Relaxed crystal structures

ZnSbO2Cl (P21/c), relaxed in r2SCAN+rVV10:
{"group": "P2_1/c", "cell": {"a": 6.734, "b": 8.743, "c": 7.252, "beta": 119.38}, "sites": [["Zn", "4e", 0.1098, 0.1422, 0.0111], ["Sb", "4e", 0.243, 0.9901, 0.5151], ["O", "4e", 0.1161, 0.9906, 0.2101], ["O", "4e", 0.013, 0.3539, 0.0043], ["Cl", "4e", 0.4322, 0.1988, -0.0048]]}

Zn2ScSbO6 (R3), relaxed in r2SCAN+rVV10:
{"group": "R3", "cell": {"a": 5.22, "c": 13.984}, "sites": [["Zn", "3a", 0, 0, 0], ["Zn", "3a", 0, 0, 0.495], ["Sc", "3a", 0, 0, 0.2174], ["Sb", "3a", 0, 0, 0.7127], ["O", "9b", 0.0327, 0.34, 0.7847], ["O", "9b", 0.0412, 0.6773, 0.289]]}
